Relaxed point defects in C2B5N5 (Cc)

Each is one defect in a periodic cell, named by the atoms that it adds and removes. Nearby atoms may have rearranged, and its site needn't be the most stable one. Unless it was free, the lattice is the bulk crystal's, which may come from another functional.

B in place of one N atom (B91C36N89, charge -1, atomic moments summing to 0.5 μB), loosely relaxed in r2SCAN+rVV10:
216
Lattice="3.712 0 7.915 -8.8695 0 3.9639 1.856 -22.4546 3.9575" pbc="T T T"
C -0.552 -3.045 1.326
C -0.52 -0.605 1.345
B -0.866 -4.331 2.049
C -0.801 -1.831 2.002
B -0.88 -6.827 2.057
C -1.318 -1.863 3.343
N -1.459 -11.82 3.37
N -1.459 -9.317 3.372
N -1.452 -6.811 3.378
N -4.921 -4.385 3.42
N -1.443 -4.3 3.377
N -4.856 -1.878 3.444
B 1.543 -0.624 3.818
B 1.858 -18.126 4.03
B 1.856 -15.628 4.044
B -1.735 -13.073 4.032
B 1.841 -13.132 4.035
B -1.743 -10.568 4.03
B 1.83 -10.632 4.028
B -1.736 -8.063 4.036
B 1.844 -8.13 4.031
B -1.73 -5.555 4.048
B 1.873 -5.626 4.043
C -1.665 -3.057 3.999
B 1.802 -3.117 4.02
B -5.252 -5.626 4.059
B -5.162 -3.124 4.094
B -5.138 -0.625 4.106
C -1.347 -0.621 4.128
B 0.317 -0.62 4.935
C 1.3 -20.596 5.291
N 1.254 -10.638 5.348
N 1.191 -3.156 5.329
C -2.229 -3.038 5.302
N -2.162 -20.572 5.423
N -2.211 -18.07 5.397
N 1.276 -18.149 5.354
N -2.28 -15.572 5.366
N 1.279 -15.643 5.363
N -2.314 -13.072 5.351
N 1.264 -13.138 5.355
N -5.899 -10.635 5.351
N -2.32 -10.572 5.35
N -5.889 -8.134 5.353
N -2.309 -8.073 5.358
N 1.272 -8.14 5.352
N -5.839 -5.633 5.375
N -2.293 -5.58 5.369
N 1.312 -5.646 5.369
N -5.749 -3.134 5.406
N -5.743 -0.627 5.407
C -2.177 -0.604 5.351
B 0.602 -1.941 5.89
C 1.052 -21.82 5.968
C 1.008 -19.388 5.965
B 0.993 -16.897 6.029
B -2.532 -16.829 6.039
B -6.158 -14.391 6.024
B 0.99 -14.391 6.02
B -2.584 -14.326 6.016
B -6.177 -11.886 6.013
B 0.974 -11.887 6.011
B -2.602 -11.823 6.009
B -6.18 -9.381 6.01
B 0.977 -9.385 6.009
B -2.598 -9.321 6.013
B -6.153 -6.878 6.02
B 1.01 -6.885 6.021
B -2.582 -6.822 6.022
B -6.098 -4.372 6.045
B 1.01 -4.386 6.023
B -2.563 -4.319 6.015
C -2.522 -1.816 5.963
B -2.432 -21.83 6.077
B -2.454 -19.33 6.074
B -6.064 -1.877 6.054
C 0.55 -21.835 7.303
C -6.708 -19.413 7.268
C 0.445 -19.412 7.258
N 0.423 -16.873 7.348
N -6.735 -14.379 7.344
N 0.416 -14.382 7.341
N -3.163 -14.322 7.335
N -6.753 -11.883 7.333
N 0.397 -11.885 7.331
N -3.18 -11.82 7.329
N -6.754 -9.385 7.33
N 0.399 -9.387 7.329
N -3.174 -9.316 7.333
N -6.728 -6.884 7.34
N 0.433 -6.889 7.342
N -3.159 -6.808 7.342
N -3.156 -4.295 7.342
N -6.768 -1.88 7.3
N 0.364 -1.897 7.324
C -3.135 -1.847 7.275
N -2.988 -21.829 7.406
N -3.026 -19.322 7.395
N -6.725 -16.87 7.352
N -3.112 -16.823 7.358
N -6.707 -4.38 7.351
N 0.465 -4.391 7.36
C -6.996 -20.628 7.919
C 0.206 -20.629 7.926
C 3.708 -3.061 7.942
C -3.426 -0.625 7.941
B 3.676 -20.587 7.985
B -3.358 -18.083 8.035
B 0.145 -18.129 7.992
B -3.425 -15.578 8.003
B 0.141 -15.631 8.008
B 3.728 -15.577 7.999
B -3.457 -13.073 7.99
B 0.123 -13.135 7.996
B 3.695 -13.073 7.986
B -3.462 -10.568 7.988
B 0.112 -10.634 7.988
B 3.687 -10.57 7.984
B -3.451 -8.061 7.996
B 0.129 -8.132 7.993
B 3.69 -8.065 7.989
B -3.447 -5.553 8.01
B 0.173 -5.63 8.011
B 3.686 -5.559 7.997
C -3.434 -3.058 7.95
B 0.198 -3.129 8.029
B 0.132 -0.625 7.984
B -3.289 -20.581 8.06
C -4.006 -3.041 9.24
C -4.009 -0.607 9.248
C -0.368 -20.604 9.273
N 3.066 -20.55 9.295
N -0.416 -18.158 9.329
N 3.211 -18.062 9.346
N -4.003 -15.573 9.322
N -0.43 -15.647 9.329
N 3.156 -15.567 9.321
N -4.035 -13.072 9.309
N -0.454 -13.14 9.316
N 3.119 -13.07 9.306
N -4.04 -10.572 9.308
N -0.467 -10.637 9.307
N 3.11 -10.573 9.305
N -4.03 -8.074 9.315
N -0.452 -8.136 9.312
N 3.113 -8.076 9.308
N -4.028 -5.58 9.323
N -0.397 -5.636 9.336
N 3.114 -5.586 9.312
N -3.88 -20.574 9.37
N -3.938 -18.074 9.353
N -0.319 -3.136 9.374
N -0.318 -0.627 9.361
C -0.66 -21.832 9.936
B 2.473 -21.76 9.852
C -0.677 -19.402 9.94
C -4.296 -1.827 9.899
B -4.201 -21.829 10.013
B -4.203 -19.336 10.02
B 2.908 -19.321 10
B -0.706 -16.903 10
B -4.259 -16.83 9.994
B 2.901 -16.823 9.994
B -0.724 -14.393 9.982
B -4.304 -14.326 9.974
B 2.851 -14.323 9.973
B -0.745 -11.887 9.97
B -4.322 -11.823 9.967
B 2.829 -11.822 9.965
B -0.746 -9.383 9.967
B -4.32 -9.322 9.971
B 2.828 -9.323 9.966
B -0.712 -6.879 9.98
B -4.314 -6.825 9.977
B -0.637 -4.377 10.014
B -4.316 -4.326 9.966
B -0.584 -1.875 10.032
C -1.27 -21.853 11.236
C -1.252 -19.418 11.236
C -4.87 -1.851 11.227
N -4.905 -21.826 11.26
N 2.231 -21.809 11.287
N -4.811 -19.328 11.327
N 2.362 -19.315 11.336
N -1.278 -16.874 11.317
N -4.837 -16.822 11.313
N 2.322 -16.818 11.314
N -1.3 -14.382 11.302
N -4.879 -14.321 11.294
N 2.273 -14.32 11.292
N -1.323 -11.883 11.289
N -4.898 -11.821 11.287
N -1.326 -9.384 11.285
N -4.898 -9.319 11.29
N -1.291 -6.884 11.299
N -4.893 -6.812 11.295
N -4.9 -4.298 11.293
C -1.551 -20.63 11.883
B -1.611 -10.632 11.946
B -1.597 -8.13 11.949
C -5.145 -0.627 11.9
B 2.072 -20.575 11.995
B -5.101 -18.083 11.982
B -1.561 -18.132 11.96
B 2.068 -18.078 11.987
B -1.572 -15.631 11.968
B 2.011 -15.575 11.961
B -1.596 -13.133 11.954
C -2.142 -20.605 13.212
N -2.15 -18.159 13.284
N -2.152 -15.645 13.286
N -2.173 -13.138 13.274
C -2.437 -21.829 13.869
C -2.428 -19.396 13.89
B -2.438 -16.899 13.953
C -3.007 -21.85 15.185

N in place of one B atom (B89C36N91, charge +2), loosely relaxed in r2SCAN+rVV10:
216
Lattice="3.712 0 7.915 -8.8695 0 3.9639 1.856 -22.4546 3.9575" pbc="T T T"
C -0.56 -3.044 1.313
C -0.566 -0.602 1.304
B -0.871 -4.338 2.041
C -0.845 -1.83 1.961
B -0.869 -6.841 2.069
C -1.426 -1.85 3.292
N -1.443 -11.831 3.387
N -1.442 -9.324 3.389
N -1.446 -6.813 3.387
N -4.995 -4.36 3.391
N -1.452 -4.298 3.373
N -4.959 -1.871 3.395
C -1.713 -0.624 3.946
B 1.84 -18.113 4.012
B 1.85 -15.613 4.041
B -1.729 -13.082 4.045
B 1.855 -13.119 4.043
B -1.726 -10.581 4.049
B 1.853 -10.619 4.04
B -1.728 -8.078 4.048
B 1.851 -8.118 4.036
B -5.288 -5.618 4.041
B -1.74 -5.573 4.049
B 1.871 -5.615 4.042
C -1.723 -3.071 3.97
B -5.22 -0.624 4.045
B -5.247 -3.112 4.06
C 1.287 -20.599 5.267
N 1.265 -18.154 5.343
C -2.295 -3.043 5.265
C -2.296 -0.601 5.259
N 1.427 -0.637 5.329
N -2.288 -18.092 5.366
N -2.308 -15.588 5.36
N 1.275 -15.639 5.36
N -2.305 -13.085 5.365
N 1.279 -13.128 5.362
N -5.873 -10.62 5.365
N -2.301 -10.581 5.369
N 1.276 -10.623 5.359
N -5.875 -8.115 5.362
N -2.304 -8.079 5.368
N 1.271 -8.119 5.354
N -5.862 -5.608 5.367
N -2.316 -5.584 5.363
N 1.285 -5.619 5.354
N -5.813 -3.101 5.406
N 1.351 -3.128 5.379
N -5.778 -0.626 5.389
C 1.005 -21.824 5.925
C 0.999 -19.382 5.944
C -2.584 -1.83 5.911
B -2.522 -21.833 6.027
B -2.549 -19.343 6.029
B 0.983 -16.881 6.023
B -2.583 -16.836 6.021
B -6.157 -14.376 6.027
B 0.994 -14.376 6.022
B -2.59 -14.334 6.023
B -6.155 -11.872 6.027
B 0.993 -11.874 6.021
B -2.586 -11.834 6.027
B -6.158 -9.371 6.024
B 0.988 -9.375 6.017
B -2.585 -9.335 6.029
B -6.152 -6.869 6.02
B 0.987 -6.878 6.014
B -2.593 -6.84 6.026
B -6.114 -4.365 6.034
B 1.019 -4.389 6.03
B -2.603 -4.337 5.993
B 1.09 -1.904 6.04
B -6.054 -1.849 6.044
C 0.433 -21.846 7.243
C -6.732 -19.413 7.239
C 0.436 -19.41 7.243
C -3.174 -1.85 7.238
N -6.744 -16.869 7.341
N 0.412 -16.868 7.338
N -3.159 -16.842 7.342
N -6.731 -14.373 7.346
N 0.418 -14.373 7.342
N -3.165 -14.338 7.344
N -6.731 -11.87 7.347
N 0.417 -11.873 7.341
N -3.161 -11.832 7.348
N -6.735 -9.365 7.343
N 0.41 -9.37 7.336
N -3.16 -9.325 7.349
N -6.729 -6.856 7.34
N 0.407 -6.867 7.331
N -3.17 -6.813 7.345
N 0.44 -4.37 7.337
N -3.194 -4.295 7.324
N 0.498 -1.864 7.335
N -3.098 -21.834 7.353
N -3.122 -19.345 7.357
N -6.684 -4.34 7.358
N -6.636 -1.804 7.419
C -7.014 -20.625 7.892
C 0.15 -20.623 7.893
C -3.464 -3.07 7.919
C 3.71 -3.071 7.928
C -3.456 -0.625 7.894
B -3.388 -20.592 8.019
B -3.424 -18.091 8.006
B 0.127 -18.113 7.973
B 3.734 -18.095 8.009
B -3.446 -15.587 8.001
B 0.131 -15.613 8.001
B 3.705 -15.589 7.997
B -3.446 -13.083 8.006
B 0.134 -13.12 8.003
B 3.705 -13.085 8.001
B -3.443 -10.582 8.01
B 0.129 -10.623 7.999
B 3.707 -10.582 8.005
B -3.446 -8.078 8.008
B 0.123 -8.124 7.993
B 3.707 -8.078 8.005
B -3.465 -5.573 8.007
B 0.132 -5.624 7.997
B 3.696 -5.573 8.007
B 0.183 -3.122 8.002
B 0.209 -0.625 8.013
B -6.938 -3.123 8.054
N -6.863 -0.62 8.058
C -0.436 -20.599 9.224
C -4.027 -3.043 9.221
C -4.026 -0.602 9.214
N 3.208 -20.581 9.35
N -0.456 -18.155 9.302
N -3.996 -18.098 9.332
N 3.152 -18.087 9.323
N -4.021 -15.592 9.323
N -0.446 -15.64 9.32
N 3.126 -15.587 9.315
N -4.022 -13.087 9.326
N -0.442 -13.129 9.322
N 3.128 -13.085 9.32
N -4.018 -10.583 9.33
N -0.447 -10.622 9.319
N 3.131 -10.582 9.324
N -4.02 -8.081 9.329
N -0.453 -8.119 9.313
N 3.131 -8.08 9.325
N -4.035 -5.585 9.323
N -0.448 -5.614 9.313
N 3.125 -5.584 9.322
N -0.4 -3.116 9.317
N -0.376 -0.627 9.324
N -3.96 -20.602 9.363
C -0.728 -21.824 9.877
C -0.727 -19.383 9.9
C -4.303 -1.831 9.872
B -4.195 -21.854 9.997
B 2.953 -21.812 9.992
B -4.247 -19.34 10.002
B 2.891 -19.317 10.001
B -0.738 -16.881 9.981
B -4.294 -16.839 9.984
B 2.848 -16.829 9.979
B -0.726 -14.377 9.982
B -4.306 -14.337 9.984
B 2.841 -14.332 9.978
B -0.727 -11.874 9.981
B -4.303 -11.836 9.988
B 2.845 -11.834 9.983
B -0.733 -9.373 9.977
B -4.302 -9.337 9.99
B 2.847 -9.336 9.985
B -0.734 -6.872 9.971
B -4.307 -6.842 9.987
B -0.711 -4.365 9.977
B -4.317 -4.338 9.957
B -0.672 -1.873 9.985
C -1.309 -21.847 11.191
C -1.298 -19.412 11.197
C -4.879 -1.851 11.205
N 2.364 -21.847 11.289
N -4.815 -19.368 11.327
N 2.311 -19.339 11.308
N -4.873 -16.852 11.304
N -1.313 -16.868 11.296
N 2.267 -16.84 11.295
N -1.302 -14.373 11.301
N -4.883 -14.341 11.303
N 2.264 -14.335 11.298
N -1.301 -11.872 11.301
N -4.88 -11.833 11.308
N -1.307 -9.368 11.297
N -4.878 -9.325 11.309
N -1.307 -6.864 11.294
N -4.882 -6.813 11.307
N -4.895 -4.296 11.29
N -4.772 -21.895 11.376
C -1.586 -20.623 11.844
B -1.599 -18.113 11.93
C -5.16 -0.625 11.863
B -5.082 -20.582 12.024
B 2.045 -20.588 11.962
B 1.998 -18.085 11.963
B -1.59 -15.613 11.96
B 1.98 -15.583 11.955
B -1.584 -13.119 11.963
B -1.586 -10.621 11.96
B -1.589 -8.12 11.955
C -2.174 -20.6 13.174
N 1.463 -20.591 13.276
N -2.184 -18.154 13.258
N -2.166 -15.64 13.279
N -2.16 -13.128 13.283
C -2.459 -21.826 13.832
C -2.456 -19.382 13.855
B -2.46 -16.881 13.939
C -3.026 -21.848 15.153

N in place of one B atom (B89C36N91, charge +1, atomic moments summing to 0.7 μB), loosely relaxed in r2SCAN+rVV10:
216
Lattice="3.712 0 7.915 -8.8695 0 3.9639 1.856 -22.4546 3.9575" pbc="T T T"
C -0.558 -3.042 1.313
C -0.564 -0.607 1.308
B -0.867 -4.335 2.041
C -0.844 -1.828 1.964
B -0.866 -6.838 2.064
C -1.423 -1.853 3.299
N -1.443 -11.832 3.382
N -1.441 -9.326 3.384
N -1.442 -6.815 3.383
N -4.988 -4.364 3.39
N -1.445 -4.301 3.371
N -4.957 -1.872 3.401
B 1.845 -18.12 4.016
B 1.849 -15.617 4.042
B -1.729 -13.084 4.04
B 1.851 -13.12 4.043
B -1.726 -10.581 4.043
B 1.85 -10.619 4.041
B -1.725 -8.076 4.043
B 1.85 -8.115 4.037
B -5.286 -5.615 4.041
B -1.734 -5.568 4.047
B 1.869 -5.61 4.043
C -1.716 -3.068 3.974
C -1.711 -0.626 3.951
B -5.248 -3.114 4.062
B 1.906 -3.115 4.078
B -5.225 -0.624 4.053
C 1.286 -20.602 5.273
N 1.266 -18.153 5.347
C -2.283 -3.042 5.269
C -2.29 -0.606 5.265
N 1.376 -0.623 5.332
N -2.28 -18.088 5.366
N -2.305 -15.587 5.357
N 1.273 -15.639 5.361
N -2.305 -13.084 5.36
N 1.275 -13.128 5.363
N -5.876 -10.622 5.366
N -2.302 -10.582 5.363
N 1.273 -10.622 5.36
N -5.877 -8.118 5.361
N -2.302 -8.082 5.363
N 1.272 -8.118 5.356
N -5.862 -5.613 5.365
N -2.308 -5.586 5.362
N 1.288 -5.615 5.358
N -5.823 -3.107 5.399
N 1.34 -3.122 5.379
N -5.796 -0.628 5.386
C 1.003 -21.827 5.929
C 0.997 -19.386 5.949
C -2.572 -1.828 5.918
B -2.52 -21.831 6.035
B -2.542 -19.34 6.035
B 0.982 -16.887 6.024
B -2.579 -16.838 6.02
B -6.159 -14.379 6.027
B 0.991 -14.379 6.022
B -2.589 -14.335 6.018
B -6.158 -11.874 6.027
B 0.99 -11.874 6.021
B -2.587 -11.834 6.022
B -6.16 -9.37 6.024
B 0.988 -9.371 6.017
B -2.585 -9.334 6.024
B -6.154 -6.867 6.021
B 0.993 -6.87 6.014
B -2.588 -6.838 6.023
B -6.123 -4.365 6.031
B 1.023 -4.376 6.031
B -2.591 -4.335 5.998
B -6.084 -1.852 6.042
B 1.068 -1.887 6.028
C 0.432 -21.846 7.246
C -6.722 -19.413 7.248
C 0.434 -19.412 7.246
N -6.742 -16.868 7.344
N 0.41 -16.867 7.34
N -3.157 -16.838 7.341
N -6.735 -14.372 7.347
N 0.415 -14.373 7.342
N -3.165 -14.335 7.339
N -6.735 -11.871 7.347
N 0.414 -11.872 7.341
N -3.162 -11.832 7.343
N -6.737 -9.366 7.344
N 0.41 -9.369 7.336
N -3.16 -9.326 7.344
N -6.73 -6.858 7.341
N 0.414 -6.867 7.332
N -3.164 -6.815 7.342
N 0.446 -4.368 7.342
N -3.174 -4.3 7.327
C -3.157 -1.852 7.251
N 0.488 -1.859 7.336
N -3.095 -21.832 7.36
N -3.116 -19.344 7.361
N -6.696 -4.345 7.353
N -6.675 -1.825 7.392
C -7.007 -20.624 7.901
C 0.147 -20.624 7.898
C -3.444 -3.067 7.929
C 3.714 -3.068 7.93
C -3.442 -0.625 7.905
B -3.39 -20.592 8.026
B 3.766 -20.592 8.039
B -3.42 -18.091 8.005
B 0.126 -18.119 7.976
B 3.736 -18.099 8.004
B -3.446 -15.586 7.999
B 0.129 -15.617 8.001
B 3.707 -15.59 7.994
B -3.447 -13.084 8.001
B 0.131 -13.121 8.002
B 3.704 -13.085 7.997
B -3.444 -10.581 8.004
B 0.128 -10.621 7.998
B 3.706 -10.582 8
B -3.444 -8.076 8.003
B 0.126 -8.119 7.994
B 3.708 -8.076 7.999
B -3.454 -5.568 8.005
B 0.14 -5.619 7.998
B 3.701 -5.568 8.003
B 0.187 -3.114 8.002
N -6.923 -0.627 8.037
B 0.2 -0.622 8.016
C -0.437 -20.601 9.231
C -4.01 -3.041 9.226
C -4.016 -0.606 9.221
N 3.198 -20.582 9.338
N -0.455 -18.152 9.305
N -3.994 -18.094 9.329
N 3.161 -18.09 9.322
N -4.021 -15.59 9.32
N -0.448 -15.639 9.32
N 3.13 -15.589 9.314
N -4.023 -13.085 9.322
N -0.446 -13.128 9.322
N 3.127 -13.086 9.317
N -4.019 -10.582 9.324
N -0.448 -10.623 9.318
N 3.13 -10.582 9.32
N -4.019 -8.082 9.323
N -0.451 -8.12 9.313
N 3.132 -8.081 9.319
N -4.027 -5.587 9.321
N -0.44 -5.617 9.315
N 3.128 -5.586 9.319
N -0.389 -3.115 9.322
N -0.376 -0.626 9.333
N -3.969 -20.602 9.361
C -0.724 -21.826 9.884
C -0.726 -19.385 9.907
C -4.293 -1.827 9.877
B -4.226 -21.857 9.999
B 2.927 -21.814 9.988
B -4.253 -19.342 9.998
B 2.897 -19.327 9.999
B -0.739 -16.886 9.983
B -4.293 -16.841 9.982
B 2.857 -16.837 9.976
B -0.729 -14.379 9.981
B -4.306 -14.337 9.98
B 2.843 -14.336 9.974
B -0.73 -11.874 9.98
B -4.304 -11.834 9.983
B 2.845 -11.834 9.978
B -0.733 -9.371 9.976
B -4.302 -9.334 9.985
B 2.847 -9.333 9.98
B -0.731 -6.869 9.973
B -4.305 -6.838 9.983
B -0.701 -4.362 9.978
B -4.307 -4.335 9.958
B -0.668 -1.872 9.993
C -1.301 -21.846 11.199
C -1.292 -19.412 11.203
C -4.872 -1.853 11.213
N 2.351 -21.841 11.296
N -4.825 -19.364 11.32
N 2.321 -19.337 11.31
N -1.313 -16.867 11.299
N -4.871 -16.848 11.302
N 2.275 -16.838 11.293
N -1.304 -14.372 11.301
N -4.882 -14.339 11.3
N 2.266 -14.335 11.293
N -1.304 -11.872 11.301
N -4.88 -11.833 11.303
N -1.308 -9.37 11.297
N -4.879 -9.327 11.304
N -1.305 -6.867 11.294
N -4.88 -6.815 11.303
N -4.887 -4.3 11.288
N -4.815 -21.885 11.351
C -1.579 -20.624 11.853
B -1.595 -18.119 11.934
C -5.154 -0.626 11.868
B 2.047 -20.586 11.968
B 2.009 -18.087 11.962
B -1.591 -15.616 11.961
B 1.984 -15.586 11.953
B -1.588 -13.12 11.962
B -1.589 -10.621 11.96
B -1.59 -8.119 11.955
C -2.163 -20.601 13.187
N 1.467 -20.587 13.286
N -2.178 -18.152 13.263
N -2.167 -15.639 13.28
N -2.163 -13.128 13.282
C -2.446 -21.827 13.843
C -2.447 -19.385 13.866
B -2.458 -16.886 13.943
C -3.017 -21.846 15.16

N in place of one C atom (B90C35N91, charge -1), loosely relaxed in r2SCAN+rVV10:
216
Lattice="3.712 0 7.915 -8.8695 0 3.9639 1.856 -22.4546 3.9575" pbc="T T T"
C -0.565 -3.044 1.312
C -0.573 -0.598 1.319
B -0.867 -4.324 2.036
C -0.857 -1.822 1.974
B -0.863 -6.825 2.057
C -1.429 -1.85 3.292
N -1.439 -11.824 3.373
N -1.438 -9.32 3.374
N -1.44 -6.811 3.376
N -4.975 -4.379 3.398
N -1.448 -4.296 3.368
N -4.936 -1.877 3.415
C 1.851 -20.618 3.984
B 1.856 -18.134 4.043
B -1.722 -13.077 4.032
B 1.851 -13.131 4.047
B -1.722 -10.572 4.033
B 1.847 -10.629 4.039
B -1.722 -8.064 4.034
B 1.848 -8.126 4.037
B -5.28 -5.622 4.047
B -1.73 -5.554 4.04
B 1.867 -5.622 4.043
C -1.722 -3.059 3.98
C -1.717 -0.613 3.957
B 1.858 -15.629 4.057
B -5.229 -3.121 4.071
B -5.219 -0.626 4.076
C 1.285 -20.605 5.285
C -2.285 -3.043 5.271
C -2.294 -0.597 5.282
N -2.209 -20.581 5.395
N 1.276 -18.157 5.371
N -2.245 -18.079 5.377
N 1.284 -15.652 5.376
N -2.288 -15.578 5.357
N -2.3 -13.076 5.352
N 1.276 -13.14 5.367
N -5.88 -10.632 5.364
N -2.299 -10.575 5.352
N 1.271 -10.634 5.36
N -5.879 -8.13 5.361
N -2.298 -8.076 5.354
N 1.272 -8.132 5.357
N -5.86 -5.629 5.367
N -2.304 -5.584 5.355
N 1.288 -5.63 5.362
N -5.809 -3.129 5.389
N 1.338 -3.129 5.384
N -5.799 -0.627 5.393
N 1.352 -0.628 5.39
C 0.994 -21.822 5.949
C -2.575 -1.813 5.931
N 0.98 -19.41 5.983
B -2.513 -19.338 6.047
B 0.993 -16.908 6.046
B -2.556 -16.835 6.024
B -6.157 -14.389 6.034
B 0.997 -14.395 6.031
B -2.58 -14.33 6.013
B -6.162 -11.883 6.026
B 0.989 -11.885 6.022
B -2.584 -11.826 6.011
B -6.163 -9.378 6.021
B 0.987 -9.38 6.017
B -2.582 -9.323 6.013
B -6.155 -6.874 6.022
B 0.995 -6.875 6.017
B -2.584 -6.825 6.015
B -6.122 -4.37 6.036
B 1.027 -4.371 6.031
B -2.586 -4.32 5.991
B 1.064 -1.874 6.049
B -2.498 -21.833 6.055
B -6.087 -1.874 6.053
C 0.421 -21.855 7.264
C -6.712 -19.407 7.271
C 0.434 -19.415 7.261
N -3.139 -16.829 7.341
N -3.157 -14.326 7.333
N -6.738 -11.881 7.347
N 0.413 -11.881 7.342
N -3.16 -11.823 7.332
N -6.74 -9.381 7.342
N 0.41 -9.381 7.337
N -3.158 -9.319 7.334
N -6.733 -6.88 7.342
N 0.419 -6.88 7.338
N -3.16 -6.811 7.335
N -3.168 -4.298 7.326
C -3.151 -1.845 7.254
N -3.077 -21.831 7.373
N -3.094 -19.329 7.363
N -6.729 -16.873 7.369
N 0.421 -16.866 7.36
N -6.732 -14.38 7.355
N 0.421 -14.378 7.35
N -6.697 -4.38 7.356
N 0.456 -4.38 7.353
N -6.665 -1.878 7.37
N 0.49 -1.878 7.368
C 0.143 -20.606 7.92
C -3.442 -3.059 7.938
C 3.709 -3.059 7.934
C -3.441 -0.617 7.921
C 3.708 -0.624 7.917
B -3.37 -20.585 8.029
B -3.405 -18.088 8.009
B 0.135 -18.125 7.994
B 3.747 -18.087 8.006
B -3.434 -15.582 7.994
B 0.137 -15.627 8.014
B 3.719 -15.582 7.992
B -3.443 -13.076 7.991
B 0.132 -13.131 8.005
B 3.709 -13.077 7.987
B -3.443 -10.571 7.992
B 0.127 -10.629 7.999
B 3.708 -10.572 7.988
B -3.441 -8.063 7.993
B 0.13 -8.126 7.996
B 3.71 -8.064 7.989
B -3.45 -5.552 7.998
B 0.151 -5.622 8.003
B 3.701 -5.553 7.995
B -6.957 -3.121 8.027
B 0.198 -3.121 8.025
B -6.945 -0.627 8.033
B 0.21 -0.627 8.03
C -0.435 -20.59 9.247
C -4.004 -3.042 9.228
C -4.016 -0.597 9.242
N -3.948 -20.581 9.347
N 3.207 -20.582 9.345
N -0.446 -18.157 9.318
N -3.982 -18.079 9.329
N 3.178 -18.079 9.329
N -4.012 -15.578 9.314
N -0.442 -15.642 9.332
N 3.145 -15.577 9.313
N -4.02 -13.076 9.311
N -0.446 -13.135 9.325
N 3.134 -13.076 9.308
N -4.019 -10.575 9.312
N -0.449 -10.633 9.319
N 3.133 -10.574 9.309
N -4.017 -8.076 9.314
N -0.447 -8.131 9.316
N 3.135 -8.075 9.31
N -4.023 -5.583 9.315
N -0.428 -5.629 9.323
N 3.129 -5.584 9.31
N -0.376 -3.129 9.345
N -0.362 -0.627 9.351
C -0.726 -21.819 9.907
C -0.729 -19.387 9.94
C -4.296 -1.821 9.891
B -4.228 -21.833 10.009
B 2.926 -21.834 10.007
B -4.244 -19.338 10
B 2.919 -19.338 10.001
B -0.73 -16.898 9.994
B -4.282 -16.835 9.98
B 2.876 -16.835 9.979
B -0.728 -14.388 9.989
B -4.3 -14.33 9.971
B 2.855 -14.33 9.969
B -0.731 -11.883 9.981
B -4.302 -11.826 9.971
B 2.85 -11.826 9.967
B -0.733 -9.378 9.976
B -4.301 -9.323 9.973
B 2.85 -9.323 9.969
B -0.724 -6.874 9.977
B -4.303 -6.825 9.975
B -0.689 -4.37 9.992
B -4.306 -4.323 9.953
B -0.649 -1.874 10.011
C -1.3 -21.842 11.225
C -1.288 -19.405 11.228
C -4.87 -1.853 11.21
N -4.806 -21.832 11.329
N 2.349 -21.832 11.326
N -4.826 -19.33 11.318
N 2.349 -19.329 11.324
N -1.303 -16.869 11.311
N -4.859 -16.828 11.301
N 2.297 -16.828 11.298
N -1.304 -14.379 11.308
N -4.876 -14.326 11.292
N 2.277 -14.326 11.289
N -1.308 -11.88 11.302
N -4.878 -11.824 11.291
N -1.309 -9.38 11.296
N -4.877 -9.32 11.293
N -1.301 -6.88 11.297
N -4.878 -6.811 11.295
N -4.887 -4.296 11.286
C -1.584 -20.615 11.892
B -5.091 -20.586 11.988
B 2.069 -20.586 11.987
B -1.59 -18.123 11.961
B 2.038 -18.087 11.97
B -1.586 -15.628 11.972
B 2.001 -15.582 11.952
B -1.589 -13.13 11.964
B -1.592 -10.628 11.958
B -1.59 -8.126 11.956
C -2.156 -20.6 13.21
N -2.166 -18.148 13.288
N -2.161 -15.642 13.294
N -2.165 -13.135 13.284
C -2.449 -21.822 13.875
C -2.447 -19.386 13.908
B -2.447 -16.898 13.961
C -3.023 -21.85 15.195
